Relaxed crystal structures

MnPtTeO6 (P-31c), relaxed in r2SCAN+U:
{"group": "P-31c", "cell": {"a": 5.168, "c": 9.218}, "sites": [["Mn", "2b", 0, 0, 0], ["Pt", "2c", "1/3", "2/3", 0.25], ["Te", "2d", "2/3", "1/3", 0.25], ["O", "12i", 0.0093, 0.3585, 0.6353]]}

MnPtSO6 (P-31c), relaxed in r2SCAN+U:
{"group": "P-31c", "cell": {"a": 4.876, "c": 9.03}, "sites": [["Mn", "2b", 0, 0, 0], ["Pt", "2c", "1/3", "2/3", 0.25], ["S", "2d", "2/3", "1/3", 0.25], ["O", "12i", 0.0481, 0.3877, 0.6426]]}

MnPdTeO6 (P-31c), relaxed in r2SCAN+U:
{"group": "P-31c", "cell": {"a": 5.121, "c": 9.242}, "sites": [["Mn", "2b", 0, 0, 0], ["Pd", "2c", "1/3", "2/3", 0.25], ["Te", "2d", "2/3", "1/3", 0.25], ["O", "12i", 0.0089, 0.3587, 0.6347]]}

MnPtSeO6 (P-31c), relaxed in r2SCAN+U:
{"group": "P-31c", "cell": {"a": 5.007, "c": 9.163}, "sites": [["Mn", "2b", 0, 0, 0], ["Pt", "2c", "1/3", "2/3", 0.25], ["Se", "2d", "2/3", "1/3", 0.25], ["O", "12i", 0.0259, 0.3713, 0.6383]]}

MnPdSeO6 (P-31c), relaxed in r2SCAN+U:
{"group": "P-31c", "cell": {"a": 4.964, "c": 9.18}, "sites": [["Mn", "2b", 0, 0, 0], ["Pd", "2c", "1/3", "2/3", 0.25], ["Se", "2d", "2/3", "1/3", 0.25], ["O", "12i", 0.0266, 0.3729, 0.638]]}

MnPdSO6 (P-31c), relaxed in r2SCAN+U:
{"group": "P-31c", "cell": {"a": 4.842, "c": 9.026}, "sites": [["Mn", "2b", 0, 0, 0], ["Pd", "2c", "1/3", "2/3", 0.25], ["S", "2d", "2/3", "1/3", 0.25], ["O", "12i", 0.0482, 0.3893, 0.6424]]}
